Relaxed surfaces of Ba3BP3O12 (Ibca)

Miller indices refer to the conventional cell with roughly a = 7.1 Å, b = 14.3 Å, c = 22.2 Å. A slab's termination, or an adsorbate's site, needn't be the most stable one. Unless it was free, the lattice is the bulk crystal's, which may come from another functional.

A (001) slab (4 B, 12 Ba, 48 O and 12 P atoms), relaxed in r2SCAN:
76
Lattice="7.0936 0 0 0 14.3177 0 0 0 25.1545" pbc="T T F"
O 0.358 0.929 7.985
O 6.735 6.23 7.985
O 3.189 8.088 7.985
O 3.905 13.389 7.985
O 2.062 2.834 8.507
O 5.032 4.325 8.507
O 1.485 9.993 8.507
O 5.609 11.483 8.507
Ba 4.617 1.609 8.815
Ba 2.476 5.55 8.815
Ba 6.023 8.767 8.815
Ba 1.071 12.709 8.815
P 1.153 1.719 9.001
P 5.941 5.439 9.001
P 2.394 8.878 9.001
P 4.7 12.598 9.001
O 1.964 0.765 9.91
O 7.085 2.353 9.941
O 0.009 4.805 9.941
O 5.129 6.394 9.91
O 1.582 7.924 9.91
O 3.556 9.512 9.941
O 3.538 11.964 9.941
O 5.511 13.552 9.91
B 0 3.579 10.699
B 3.547 10.738 10.699
O 1.212 3.58 11.543
O 5.882 3.578 11.543
O 2.335 10.739 11.543
O 4.759 10.737 11.543
O 4.258 1.684 11.922
O 2.836 5.475 11.922
O 6.383 8.843 11.922
O 0.711 12.634 11.922
Ba 1.773 0.988 12.577
P 5.32 2.543 12.577
P 1.773 4.616 12.577
Ba 5.32 6.171 12.577
Ba 1.773 8.146 12.577
P 5.32 9.701 12.577
P 1.773 11.775 12.577
Ba 5.32 13.33 12.577
O 6.383 1.684 13.232
O 0.711 5.475 13.232
O 4.258 8.843 13.232
O 2.836 12.634 13.232
O 2.335 3.58 13.611
O 4.759 3.578 13.611
O 1.212 10.739 13.611
O 5.882 10.737 13.611
B 3.547 3.579 14.456
B 0 10.738 14.456
O 1.582 0.765 15.245
O 3.556 2.353 15.213
O 3.538 4.805 15.213
O 5.511 6.394 15.245
O 1.964 7.924 15.245
O 7.085 9.512 15.213
O 0.009 11.964 15.213
O 5.129 13.552 15.245
P 2.394 1.719 16.153
P 4.7 5.439 16.153
P 1.153 8.878 16.153
P 5.941 12.598 16.153
Ba 6.023 1.609 16.34
Ba 1.071 5.55 16.34
Ba 4.617 8.767 16.34
Ba 2.476 12.709 16.34
O 1.485 2.834 16.647
O 5.609 4.325 16.647
O 2.062 9.993 16.647
O 5.032 11.483 16.647
O 3.189 0.929 17.17
O 3.905 6.23 17.17
O 0.358 8.088 17.17
O 6.735 13.389 17.17

A (010) slab (8 B, 24 Ba, 96 O and 24 P atoms), relaxed in r2SCAN:
152
Lattice="7.0936 0 0 0 22.3301 0 0 0 28.6412" pbc="T T F"
O 5.517 2.753 7.97
O 1.97 8.412 7.97
O 1.577 13.918 7.97
O 5.123 19.577 7.97
Ba 5.32 0 8.23
O 3.805 4.689 8.196
O 0.258 6.476 8.196
Ba 1.773 11.165 8.23
O 3.289 15.854 8.196
O 6.835 17.641 8.196
O 0.677 0.657 8.91
P 4.656 3.621 8.878
Ba 1.016 4.006 8.92
Ba 4.562 7.159 8.92
P 1.109 7.544 8.878
O 4.224 10.508 8.91
O 6.416 11.822 8.91
P 2.437 14.786 8.878
Ba 6.078 15.172 8.92
Ba 2.531 18.324 8.92
P 5.984 18.709 8.878
O 2.869 21.673 8.91
O 3.519 2.651 9.513
O 7.066 8.514 9.513
O 3.574 13.816 9.513
O 0.027 19.679 9.513
P 1.773 0 9.705
P 5.32 11.165 9.705
O 5.521 4.222 9.997
O 1.974 6.943 9.997
O 1.573 15.387 9.997
O 5.12 18.108 9.997
O 4.775 1.053 10.743
B 3.537 1.87 10.731
B 7.084 9.295 10.731
O 1.228 10.112 10.743
O 2.318 12.218 10.743
B 3.556 13.035 10.731
B 0.009 20.46 10.731
O 5.865 21.277 10.743
O 2.343 1.034 10.763
O 5.89 10.131 10.763
O 4.751 12.199 10.763
O 1.204 21.296 10.763
O 1.431 4.034 11.478
O 4.977 7.131 11.478
O 5.663 15.199 11.478
O 2.116 18.296 11.478
P 5.32 0 11.78
P 1.773 11.165 11.78
O 3.549 2.652 11.958
O 0.002 8.513 11.958
O 3.545 13.817 11.958
O 7.092 19.678 11.958
O 6.4 0.623 12.636
P 2.38 3.558 12.57
P 5.926 7.607 12.57
O 2.853 10.542 12.636
O 0.694 11.788 12.636
P 4.714 14.723 12.57
P 1.167 18.772 12.57
O 4.24 21.707 12.636
Ba 5.982 3.936 12.687
Ba 2.435 7.229 12.687
Ba 1.111 15.101 12.687
Ba 4.658 18.394 12.687
O 3.148 4.689 13.242
O 6.695 6.476 13.242
O 3.945 15.854 13.242
O 0.399 17.641 13.242
Ba 1.773 0 13.342
Ba 5.32 11.165 13.342
O 1.622 2.715 13.601
O 5.169 8.45 13.601
O 5.471 13.88 13.601
O 1.925 19.615 13.601
O 5.169 2.715 15.04
O 1.622 8.45 15.04
O 1.925 13.88 15.04
O 5.471 19.615 15.04
Ba 5.32 0 15.299
Ba 1.773 11.165 15.299
O 6.695 4.689 15.399
O 3.148 6.476 15.399
O 0.399 15.854 15.399
O 3.945 17.641 15.399
O 2.853 0.623 16.005
Ba 2.435 3.936 15.954
Ba 5.982 7.229 15.954
O 6.4 10.542 16.005
O 4.24 11.788 16.005
Ba 4.658 15.101 15.954
Ba 1.111 18.394 15.954
O 0.694 21.707 16.005
P 5.926 3.558 16.071
P 2.38 7.607 16.071
P 1.167 14.723 16.071
P 4.714 18.772 16.071
O 0.002 2.652 16.684
O 3.549 8.513 16.684
O 7.092 13.817 16.684
O 3.545 19.678 16.684
P 1.773 0 16.861
P 5.32 11.165 16.861
O 4.977 4.034 17.164
O 1.431 7.131 17.164
O 2.116 15.199 17.164
O 5.663 18.296 17.164
O 5.89 1.034 17.878
O 1.228 1.053 17.899
B 7.084 1.87 17.91
B 3.537 9.295 17.91
O 2.343 10.131 17.878
O 4.775 10.112 17.899
O 1.204 12.199 17.878
O 5.865 12.218 17.899
B 0.009 13.035 17.91
B 3.556 20.46 17.91
O 2.318 21.277 17.899
O 4.751 21.296 17.878
O 1.974 4.222 18.644
O 5.521 6.943 18.644
O 5.12 15.387 18.644
O 1.573 18.108 18.644
P 5.32 0 18.936
P 1.773 11.165 18.936
O 7.066 2.651 19.128
O 3.519 8.514 19.128
O 0.027 13.816 19.128
O 3.574 19.679 19.128
O 4.224 0.657 19.731
Ba 4.562 4.006 19.721
Ba 1.016 7.159 19.721
O 0.677 10.508 19.731
O 2.869 11.822 19.731
Ba 2.531 15.172 19.721
Ba 6.078 18.324 19.721
O 6.416 21.673 19.731
P 1.109 3.621 19.763
P 4.656 7.544 19.763
P 5.984 14.786 19.763
P 2.437 18.709 19.763
Ba 1.773 0 20.411
O 0.258 4.689 20.446
O 3.805 6.476 20.446
Ba 5.32 11.165 20.411
O 6.835 15.854 20.446
O 3.289 17.641 20.446
O 1.97 2.753 20.672
O 5.517 8.412 20.672
O 5.123 13.918 20.672
O 1.577 19.577 20.672

A (100) slab (12 B, 36 Ba, 144 O and 36 P atoms), relaxed in r2SCAN with the first 88 atoms held:
228
Lattice="14.3177 0 0 0 22.3301 0 0 0 26.4609" pbc="T T F"
O 2.356 2.629 11.447
O 11.962 8.536 11.447
O 4.803 13.794 11.447
O 9.515 19.701 11.447
B 3.579 1.86 11.457
O 4.803 2.629 11.467
O 9.515 8.536 11.467
B 10.738 9.305 11.457
B 3.579 13.025 11.457
O 2.356 13.794 11.467
O 11.962 19.701 11.467
B 10.738 20.47 11.457
O 1.077 4.677 11.823
O 13.241 6.488 11.823
O 6.082 15.842 11.823
O 8.236 17.653 11.823
O 12.635 0.628 12.153
O 1.683 10.537 12.153
O 8.842 11.793 12.153
O 5.476 21.702 12.153
Ba 12.695 3.935 12.518
Ba 1.622 7.23 12.518
Ba 8.781 15.1 12.518
Ba 5.536 18.395 12.518
P 1.762 3.565 12.609
P 12.556 7.6 12.609
P 5.397 14.73 12.609
P 8.921 18.765 12.609
O 3.576 1.034 12.673
O 10.742 10.131 12.673
O 3.583 12.199 12.673
O 10.735 21.296 12.673
O 10.025 4.054 12.931
O 4.292 7.111 12.931
O 11.451 15.219 12.931
O 2.866 18.276 12.931
O 7.897 2.724 13.077
O 6.421 8.441 13.077
O 13.579 13.889 13.077
O 0.738 19.606 13.077
Ba 0.968 0 13.23
P 4.618 0 13.23
Ba 8.127 0 13.23
P 11.777 0 13.23
P 2.54 11.165 13.23
Ba 6.191 11.165 13.23
P 9.699 11.165 13.23
Ba 13.35 11.165 13.23
O 0.738 2.724 13.384
O 13.579 8.441 13.384
O 6.421 13.889 13.384
O 7.897 19.606 13.384
O 2.866 4.054 13.53
O 11.451 7.111 13.53
O 4.292 15.219 13.53
O 10.025 18.276 13.53
O 10.735 1.034 13.788
O 3.583 10.131 13.788
O 10.742 12.199 13.788
O 3.576 21.296 13.788
P 8.921 3.565 13.852
Ba 5.536 3.935 13.943
Ba 8.781 7.23 13.943
P 5.397 7.6 13.852
P 12.556 14.73 13.852
Ba 1.622 15.1 13.943
Ba 12.695 18.395 13.943
P 1.762 18.765 13.852
O 5.476 0.628 14.307
O 8.842 10.537 14.307
O 1.683 11.793 14.307
O 12.635 21.702 14.307
O 8.236 4.677 14.638
O 6.082 6.488 14.638
O 13.241 15.842 14.638
O 1.077 17.653 14.638
B 10.738 1.86 15.004
O 9.515 2.629 15.014
O 11.962 2.629 14.994
O 2.356 8.536 14.994
O 4.803 8.536 15.014
B 3.579 9.305 15.004
B 10.738 13.025 15.004
O 9.515 13.794 14.994
O 11.962 13.794 15.014
O 2.356 19.701 15.014
O 4.803 19.701 14.994
B 3.579 20.47 15.004
O 12.551 4.877 7.88
O 5.343 17.448 7.904
O 1.333 6.014 8.208
O 9.606 13.714 8.193
O 12.027 13.994 8.33
O 8.039 15.738 8.333
B 10.962 13.289 8.366
O 1.589 0.724 8.7
O 12.789 10.108 8.713
O 10.927 11.868 8.668
O 5.594 11.963 8.728
O 8.678 21.535 8.786
O 10.559 1.023 8.939
Ba 1.982 3.271 8.879
O 3.732 10.145 8.923
O 3.501 21.302 8.941
P 12.452 3.869 8.951
Ba 12.468 7.513 9.007
Ba 5.503 14.688 9.009
P 5.26 18.397 9.023
O 13.492 2.815 9.102
P 1.78 7.06 9.153
P 8.875 14.765 9.155
Ba 9.021 18.155 9.194
O 4.304 3.966 9.344
O 6.36 19.371 9.288
O 10.073 7.153 9.391
O 3.032 15.129 9.388
O 11.485 18.313 9.376
O 0.867 8.193 9.468
O 7.917 8.513 9.548
O 0.827 13.839 9.52
P 9.642 0.024 9.633
O 6.432 2.587 9.572
P 11.893 10.992 9.56
P 4.656 11.127 9.611
Ba 8.127 11.247 9.594
Ba 1.166 11.265 9.555
O 13.578 19.755 9.552
Ba 6.133 22.23 9.566
P 2.542 22.257 9.615
Ba 13.149 22.314 9.558
O 3.022 6.927 9.938
O 11.432 4.005 10.018
O 7.948 13.891 10.023
O 9.906 15.496 10.008
O 4.191 18.307 10.045
O 3.56 1.057 10.217
O 10.747 10.113 10.219
P 1.851 14.726 10.238
P 5.416 3.506 10.263
P 8.932 7.622 10.272
O 3.599 12.168 10.255
P 12.584 18.831 10.269
O 10.731 21.328 10.263
Ba 12.821 15.106 10.461
Ba 8.692 3.602 10.559
Ba 5.677 7.481 10.568
O 12.677 11.772 10.589
Ba 1.532 18.631 10.579
O 5.527 10.471 10.711
O 1.7 21.633 10.735
O 8.818 0.7 10.766
O 1.163 15.902 10.933
O 6.123 4.649 10.99
O 8.229 6.479 11.001
O 13.337 17.729 11.01
O 13.381 4.569 15.299
O 6.101 17.672 15.328
O 1.181 6.415 15.386
O 8.181 15.785 15.439
O 1.707 0.724 15.636
O 12.66 10.561 15.855
O 5.509 11.747 15.899
Ba 1.577 3.637 15.951
O 8.708 21.896 15.967
P 12.623 3.53 16.138
Ba 12.793 7.159 16.091
Ba 5.569 15.096 16.077
Ba 8.752 18.323 16.1
O 10.765 1.047 16.216
P 1.821 7.569 16.178
O 3.567 10.123 16.22
O 10.718 12.184 16.21
P 8.933 14.688 16.204
P 5.374 18.74 16.155
O 3.586 21.343 16.192
O 2.783 15.288 16.341
O 11.527 18.231 16.315
O 4.209 4.2 16.387
O 9.922 6.855 16.385
O 7.912 8.383 16.375
O 0.693 13.884 16.395
O 13.663 19.566 16.412
O 6.309 2.832 16.696
P 2.567 0.124 16.785
O 13.603 2.63 16.887
O 0.77 8.411 16.892
P 4.73 10.938 16.918
P 11.873 11.352 16.893
O 7.957 13.771 16.936
O 6.365 19.614 16.921
Ba 6.055 22.226 16.948
P 9.544 0.358 16.963
O 11.545 4.151 16.994
O 2.993 7.134 17.028
Ba 8.172 11.149 16.954
Ba 0.96 11.208 16.966
O 10.078 15.224 17.028
O 4.229 18.192 16.968
Ba 13.433 22.209 16.95
P 8.866 7.546 17.247
P 1.711 14.675 17.237
P 12.579 18.836 17.238
P 5.294 3.743 17.297
Ba 12.665 15.233 17.347
Ba 1.646 18.211 17.323
O 3.53 1.163 17.353
Ba 9.045 4.094 17.354
Ba 5.51 7.398 17.421
O 8.734 1.372 17.728
O 5.629 10.027 17.722
O 1.63 21.748 17.749
O 10.892 10.439 17.755
O 12.754 12.208 17.754
O 3.8 11.779 17.866
O 10.397 21.798 17.942
O 8.061 6.531 18.058
O 11.982 8.317 18.147
B 10.926 9.038 18.074
B 3.763 13.205 18.118
O 0.999 15.713 18.083
O 9.515 19.558 18.144
O 11.905 20.045 18.069
B 10.504 20.366 18.078
O 9.563 8.6 18.22
O 2.379 13.558 18.178
O 4.791 13.958 18.194
O 13.225 17.821 18.152
O 5.521 4.4 18.592
